Relaxed point defects in NdPb2SrGaTi3O12 (P1)

Each is one defect in a periodic cell, named by the atoms that it adds and removes. Nearby atoms may have rearranged, and its site needn't be the most stable one. Unless it was free, the lattice is the bulk crystal's, which may come from another functional.

Al in place of one Ti atom (AlGa8Nd8O96Pb16Sr8Ti23, charge -1), loosely relaxed in r2SCAN:
160
Lattice="0.0223 -11.1266 -0.0048 11.08 5.5411 0.0011 -0.0019 0.0068 15.6261" pbc="T T T"
O 4.528 -8.445 -0.002
Nd 1.432 -8.162 -0.002
Nd 1.413 -2.592 0.003
Nd 6.958 -2.604 0.002
Nd 6.941 2.954 0.002
O 2.662 -9.659 1.591
O 8.451 -6.857 1.556
O 2.906 -6.844 1.572
O 2.647 -4.089 1.574
O 8.193 -4.102 1.579
O 2.897 -1.284 1.563
O 8.444 -1.294 1.571
O 8.187 1.458 1.579
Ti 1.355 -5.525 1.936
Ti 6.901 -5.527 1.934
Ga 9.719 -2.753 1.94
Ga 4.161 -2.747 1.939
Ti 1.339 0.039 1.942
Ti 6.898 0.031 1.938
Ga 9.69 2.812 1.936
Ga 4.171 -8.304 1.951
O 0.223 -7.151 2.02
O 5.757 -7.156 2.015
O 5.397 -4.392 2.012
O 10.938 -4.409 2.004
O 0.207 -1.592 2.024
O 5.753 -1.6 2.018
O 5.393 1.176 1.998
O 10.931 1.159 2.012
O 4.037 -8.453 3.909
Pb 1.445 -8.191 3.943
O 1.593 -5.63 3.863
O 7.124 -5.647 3.867
Pb 9.688 -5.415 3.935
O 4 -2.891 3.892
O 9.521 -2.915 3.885
Pb 1.338 -2.633 3.911
Pb 6.878 -2.641 3.909
O 1.576 -0.068 3.873
O 7.097 -0.07 3.877
Pb 9.704 0.142 3.939
Pb 4.128 0.211 3.921
O 9.553 2.651 3.891
Pb 6.799 2.934 3.941
Pb 4.157 -5.485 3.952
O 0.04 -7.046 5.742
O 0.02 -9.816 5.753
O 5.578 -7.056 5.758
O 5.548 -4.257 5.759
Ti 4.134 -2.701 5.811
Ti 9.669 -2.72 5.82
O 0.051 -1.475 5.754
O 5.581 -1.473 5.753
O 11.087 1.265 5.754
O 5.505 1.351 5.788
Ti 9.685 2.844 5.818
Al 4.161 -8.323 5.851
Ti 1.434 -5.527 5.891
Ti 6.895 -5.533 5.886
Ti 1.407 0.104 5.892
Ti 6.895 0.093 5.892
O 2.785 -7.039 5.958
O 2.819 -4.253 5.981
O 8.359 -4.292 5.975
O 8.305 -1.475 5.961
O 2.777 -1.45 5.969
O 8.343 1.29 5.975
O 2.822 1.352 5.97
O 8.312 4.079 5.969
O 4.302 -8.424 7.809
Pb 1.428 -8.166 7.775
O 1.274 -5.668 7.838
O 6.819 -5.676 7.837
Pb 4.13 -5.437 7.797
Pb 9.666 -5.397 7.812
O 4.32 -2.874 7.833
O 9.851 -2.894 7.831
Pb 1.35 -2.606 7.821
Pb 6.902 -2.617 7.819
O 1.278 -0.091 7.83
O 6.797 -0.109 7.831
Pb 4.125 0.176 7.836
Pb 9.691 0.163 7.811
O 9.861 2.662 7.835
Pb 6.849 2.951 7.794
O 2.757 -7.052 9.728
O 2.849 -4.279 9.718
O 8.395 -4.291 9.717
O 2.747 -1.489 9.726
O 8.289 -1.502 9.725
O 2.838 1.287 9.726
O 8.387 1.271 9.723
O 8.284 4.065 9.732
Ti 4.158 -8.297 9.752
Ti 4.144 -2.738 9.773
Ti 9.702 -2.738 9.773
Ti 9.671 2.821 9.781
Ti 1.388 -5.507 9.858
Ti 6.936 -5.515 9.855
Ti 6.927 0.041 9.854
Ti 1.372 0.056 9.859
O 0.055 -9.761 9.97
O 5.55 -7.003 9.951
O 0.048 -4.196 9.965
O 5.596 -4.205 9.967
O 5.54 -1.44 9.957
O 11.078 -1.444 9.974
O 5.58 1.356 9.952
O 11.077 4.112 9.956
Sr 1.406 -8.356 11.73
Sr 4.173 -5.578 11.719
Sr 9.713 -5.59 11.719
Sr 1.392 -2.794 11.732
Sr 6.937 -2.806 11.728
Sr 4.162 -0.019 11.72
Sr 9.703 -0.025 11.724
Sr 6.921 2.758 11.734
O 3.969 -8.363 11.769
O 1.615 -5.579 11.757
O 7.155 -5.598 11.757
O 3.95 -2.803 11.77
O 9.493 -2.814 11.768
O 1.6 -0.018 11.758
O 7.14 -0.022 11.756
O 9.484 2.75 11.77
O 0.15 -7.124 13.559
O 5.697 -7.138 13.565
O 5.372 -4.337 13.559
O 10.915 -4.35 13.559
O 0.136 -1.56 13.562
O 5.686 -1.574 13.562
O 5.357 1.224 13.567
O 10.905 1.215 13.561
Ti 4.219 -8.329 13.672
Ga 1.382 -5.531 13.683
Ga 6.926 -5.543 13.684
Ti 4.209 -2.767 13.672
Ti 9.758 -2.777 13.67
Ga 1.369 0.032 13.686
Ga 6.914 0.022 13.686
Ti 9.741 2.786 13.68
O 2.659 -9.606 14.006
O 8.465 -6.858 13.997
O 2.92 -6.845 13.995
O 8.196 -4.053 14.011
O 2.648 -4.04 14.014
O 2.906 -1.286 13.999
O 8.454 -1.295 13.995
O 8.182 1.511 14.012
O 1.028 -5.662 15.614
O 6.574 -5.668 15.615
Nd 4.144 -5.381 15.614
Nd 9.69 -5.388 15.613
O 4.524 -2.881 15.619
O 10.072 -2.882 15.619
O 1.018 -0.092 15.62
O 6.564 -0.112 15.617
Nd 4.133 0.187 15.612
Nd 9.675 0.178 15.614
O 10.061 2.675 15.621

Al in place of one Ti atom (AlGa8Nd8O96Pb16Sr8Ti23, charge +1), loosely relaxed in r2SCAN:
160
Lattice="0.0223 -11.1266 -0.0048 11.08 5.5411 0.0011 -0.0019 0.0068 15.6261" pbc="T T T"
Nd 1.452 -8.214 -0.001
O 6.584 -5.701 -0.001
O 10.114 -2.847 0.04
Nd 6.98 -2.595 0.009
O 6.598 -0.086 0.004
O 10.04 2.672 0.004
Nd 6.938 2.944 0.013
O 0.941 -5.804 0.056
O 2.659 -9.692 1.539
O 2.922 -6.83 1.507
O 2.91 -1.31 1.54
O 8.44 -6.865 1.589
O 2.633 -4.107 1.573
O 8.187 -4.105 1.57
O 8.498 -1.282 1.612
O 8.186 1.47 1.605
Ga 4.138 -8.308 1.919
Ti 1.43 -5.513 1.919
Ti 6.904 -5.532 1.941
Ga 4.184 -2.747 1.935
Ti 1.352 0.031 1.937
Ga 9.7 2.796 1.948
O 10.913 -4.488 2.015
O 5.404 -4.376 2.007
Ga 9.732 -2.797 1.979
O 0.233 -1.648 2.015
O 5.764 -1.58 1.998
Ti 6.893 0.047 1.955
O 10.928 1.07 2.017
O 5.392 1.208 2.049
O 5.712 -7.148 2.07
O 0.404 -7.42 2.321
O 3.63 -8.445 3.845
O 1.651 -0.131 3.841
O 1.66 -5.686 3.871
O 7.139 -5.627 3.872
Pb 9.705 -5.434 3.936
O 3.994 -2.859 3.891
O 9.411 -2.929 3.887
Pb 6.887 -2.657 3.894
Pb 1.341 -2.624 3.903
O 7.108 -0.079 3.885
Pb 4.132 0.127 3.902
Pb 9.683 0.119 3.937
O 9.547 2.661 3.898
Pb 6.91 2.932 3.934
Pb 4.205 -5.497 3.96
Pb 1.455 -7.996 4.161
O 0.312 -9.561 5.426
O 11.079 -1.421 5.609
O 5.482 -7.012 5.679
O 5.537 1.428 5.693
O 11.054 4.186 5.74
O 0.06 -4.185 5.767
O 5.613 -4.205 5.76
Ti 4.147 -2.708 5.809
Ti 9.613 -2.735 5.815
O 5.532 -1.423 5.77
Ti 9.685 2.87 5.833
Al 4.158 -8.358 5.902
O 2.658 -7.196 5.915
Ti 6.882 -5.556 5.884
Ti 1.48 0.09 5.88
Ti 6.876 0.121 5.874
Ti 1.399 -5.448 5.951
O 8.466 -4.351 5.98
O 2.882 -4.322 5.977
O 2.724 -1.502 5.976
O 8.278 -1.501 5.973
O 2.937 1.25 5.984
O 8.37 1.262 5.966
O 8.243 4.035 5.955
O 4.318 -8.424 7.81
O 1.272 -5.676 7.823
O 6.813 -5.685 7.819
O 4.322 -2.894 7.836
O 9.92 -2.911 7.79
Pb 6.862 -2.614 7.835
O 6.789 -0.078 7.817
O 1.234 -0.022 7.782
Pb 9.631 0.162 7.84
O 9.848 2.677 7.828
Pb 6.861 2.929 7.843
Pb 1.406 -8.204 7.852
Pb 4.156 -5.407 7.857
Pb 9.626 -5.444 7.879
Pb 1.336 -2.582 7.865
Pb 4.142 0.148 7.878
O 2.766 -7.038 9.732
O 2.833 -4.268 9.712
O 8.385 -4.28 9.693
O 2.75 -1.47 9.699
O 8.307 -1.491 9.69
O 2.825 1.297 9.72
O 8.378 1.281 9.71
O 8.294 4.077 9.728
Ti 4.156 -8.295 9.762
Ti 4.133 -2.743 9.796
Ti 9.697 -2.743 9.778
Ti 9.673 2.809 9.802
Ti 1.382 -5.515 9.881
Ti 6.929 -5.525 9.872
O 5.551 -1.452 9.948
O 0.01 -1.436 9.933
Ti 6.917 0.036 9.864
Ti 1.367 0.06 9.873
O 0.044 -9.767 9.97
O 5.564 -7.011 9.951
O 0.041 -4.201 9.951
O 5.58 -4.22 9.958
O 11.089 -1.456 9.962
O 5.574 1.349 9.957
Sr 1.411 -8.359 11.74
Sr 4.165 -5.589 11.738
Sr 9.72 -5.589 11.74
Sr 4.155 -0.018 11.737
O 7.145 -0.039 11.75
Sr 9.711 -0.032 11.743
O 3.973 -8.367 11.761
O 1.598 -5.569 11.761
O 7.162 -5.583 11.755
Sr 1.385 -2.805 11.758
O 3.945 -2.807 11.766
Sr 6.933 -2.806 11.752
O 9.487 -2.818 11.766
O 1.588 -0.021 11.754
O 9.502 2.739 11.765
Sr 6.92 2.754 11.756
O 0.133 -7.118 13.531
O 5.678 -7.118 13.564
O 5.391 -4.329 13.55
O 10.927 -4.332 13.578
O 0.126 -1.554 13.559
O 5.665 -1.559 13.578
O 5.376 1.232 13.554
O 10.922 1.215 13.601
Ti 4.224 -8.336 13.67
Ga 1.371 -5.559 13.714
Ga 6.936 -5.545 13.691
Ti 4.214 -2.777 13.693
Ti 9.764 -2.775 13.684
Ga 1.367 0.025 13.689
Ga 6.915 0.019 13.685
Ti 9.739 2.789 13.695
O 2.673 -9.629 13.993
O 2.898 -6.871 13.99
O 8.458 -6.87 13.981
O 2.647 -4.085 14.048
O 8.214 -4.06 14.034
O 2.9 -1.305 13.991
O 8.441 -1.305 13.996
O 8.185 1.51 13.993
O 4.542 -8.454 15.615
Nd 4.18 -5.413 15.591
Nd 9.68 -5.404 15.62
O 4.533 -2.898 15.618
Nd 1.404 -2.576 15.602
O 1.009 -0.111 15.612
Nd 4.149 0.165 15.608
Nd 9.638 0.178 15.608

Al in place of one Ti atom (AlGa8Nd8O96Pb16Sr8Ti23, atomic moments summing to 0.9 μB), loosely relaxed in r2SCAN:
160
Lattice="0.0223 -11.1266 -0.0048 11.08 5.5411 0.0011 -0.0019 0.0068 15.6261" pbc="T T T"
Nd 1.437 -8.185 -0.003
O 0.988 -5.728 0.021
O 10.085 -2.868 0.008
Nd 6.966 -2.599 -0.002
Nd 6.943 2.953 0.004
O 2.916 -6.837 1.549
O 2.656 -9.66 1.583
O 8.45 -6.858 1.565
O 2.64 -4.091 1.567
O 8.186 -4.101 1.571
O 2.904 -1.287 1.561
O 8.469 -1.286 1.585
O 8.184 1.465 1.585
Ga 4.167 -8.303 1.93
Ti 1.399 -5.498 1.927
Ti 6.905 -5.526 1.931
Ga 4.173 -2.742 1.935
Ti 1.342 0.044 1.939
Ti 6.898 0.039 1.945
Ga 9.697 2.807 1.938
O 5.746 -7.158 2.033
O 5.393 -4.393 2.009
O 10.923 -4.439 2.006
Ga 9.718 -2.774 1.952
O 0.221 -1.614 2.02
O 5.763 -1.597 2.01
O 10.927 1.119 2.012
O 5.386 1.182 2.017
O 0.289 -7.253 2.127
O 3.892 -8.441 3.888
O 1.619 -5.651 3.86
O 7.133 -5.648 3.866
Pb 9.7 -5.42 3.937
O 3.995 -2.88 3.886
O 9.485 -2.931 3.884
Pb 1.342 -2.621 3.913
Pb 6.887 -2.639 3.906
O 1.588 -0.074 3.869
O 7.102 -0.073 3.878
Pb 9.696 0.135 3.94
Pb 4.127 0.172 3.913
O 9.536 2.654 3.889
Pb 6.862 2.943 3.943
Pb 1.484 -8.081 4.015
Pb 4.189 -5.48 3.957
O 0.055 -9.779 5.705
O 5.553 -7.05 5.723
O 0.048 -7.048 5.677
O 0.013 -4.268 5.745
O 0.039 -1.462 5.747
O 5.574 -1.464 5.75
O 5.498 1.368 5.746
O 5.558 -4.247 5.752
Ti 4.138 -2.699 5.81
Ti 9.653 -2.732 5.814
Ti 9.685 2.846 5.828
Al 4.163 -8.333 5.867
O 2.752 -7.08 5.934
Ti 1.428 -5.497 5.913
Ti 6.891 -5.535 5.89
Ti 1.414 0.112 5.889
Ti 6.884 0.105 5.885
O 2.83 -4.265 5.982
O 8.371 -4.3 5.983
O 2.769 -1.458 5.967
O 8.307 -1.472 5.961
O 2.835 1.339 5.969
O 8.34 1.29 5.975
O 8.3 4.072 5.964
O 4.306 -8.423 7.806
Pb 1.428 -8.176 7.794
O 1.264 -5.677 7.828
O 6.81 -5.68 7.831
Pb 4.142 -5.421 7.824
Pb 9.662 -5.401 7.831
O 4.323 -2.879 7.832
O 9.867 -2.886 7.819
Pb 1.347 -2.588 7.837
Pb 6.89 -2.609 7.823
O 1.269 -0.084 7.824
O 6.789 -0.099 7.824
Pb 4.12 0.171 7.845
Pb 9.668 0.164 7.826
O 9.863 2.664 7.829
Pb 6.846 2.948 7.809
O 2.754 -7.051 9.723
O 2.85 -4.28 9.711
O 8.395 -4.29 9.705
O 2.746 -1.488 9.721
O 8.288 -1.5 9.716
O 2.838 1.287 9.723
O 8.387 1.272 9.714
O 8.285 4.066 9.723
Ti 4.158 -8.295 9.753
Ti 4.142 -2.738 9.777
Ti 9.701 -2.735 9.774
Ti 9.672 2.818 9.785
O 5.55 -7.001 9.948
Ti 1.386 -5.507 9.869
Ti 6.934 -5.516 9.857
Ti 6.921 0.043 9.856
Ti 1.369 0.06 9.861
O 11.077 4.115 9.948
O 0.054 -9.758 9.964
O 0.052 -4.193 9.961
O 5.595 -4.206 9.965
O 5.538 -1.436 9.958
O 11.077 -1.44 9.971
O 5.58 1.36 9.951
Sr 1.407 -8.355 11.729
Sr 4.172 -5.581 11.721
Sr 9.718 -5.583 11.724
Sr 1.385 -2.794 11.74
Sr 6.935 -2.803 11.737
Sr 4.159 -0.013 11.724
Sr 9.705 -0.022 11.73
Sr 6.917 2.761 11.738
O 3.967 -8.361 11.764
O 1.613 -5.574 11.76
O 7.159 -5.595 11.753
O 3.944 -2.808 11.771
O 9.49 -2.816 11.768
O 1.595 -0.018 11.755
O 7.14 -0.023 11.752
O 9.489 2.75 11.767
O 0.144 -7.12 13.549
O 5.688 -7.126 13.568
O 5.378 -4.333 13.557
O 10.922 -4.338 13.567
O 0.132 -1.553 13.566
O 5.674 -1.566 13.567
O 5.364 1.231 13.565
O 10.912 1.218 13.577
Ti 4.219 -8.329 13.665
Ga 1.375 -5.54 13.696
Ga 6.931 -5.54 13.681
Ti 4.21 -2.769 13.677
Ti 9.76 -2.773 13.672
Ga 1.369 0.034 13.684
Ga 6.912 0.023 13.682
Ti 9.74 2.792 13.681
O 2.666 -9.612 14
O 2.908 -6.854 13.998
O 8.462 -6.862 13.992
O 2.645 -4.059 14.033
O 8.203 -4.055 14.018
O 2.902 -1.291 13.994
O 8.446 -1.296 13.991
O 8.184 1.512 14.005
O 4.53 -8.443 15.617
O 6.578 -5.677 15.616
Nd 4.163 -5.386 15.599
Nd 9.687 -5.386 15.61
O 4.527 -2.884 15.619
Nd 1.411 -2.568 15.616
O 1.019 -0.09 15.618
O 6.576 -0.099 15.622
Nd 4.135 0.178 15.611
Nd 9.652 0.183 15.602
O 10.055 2.676 15.623
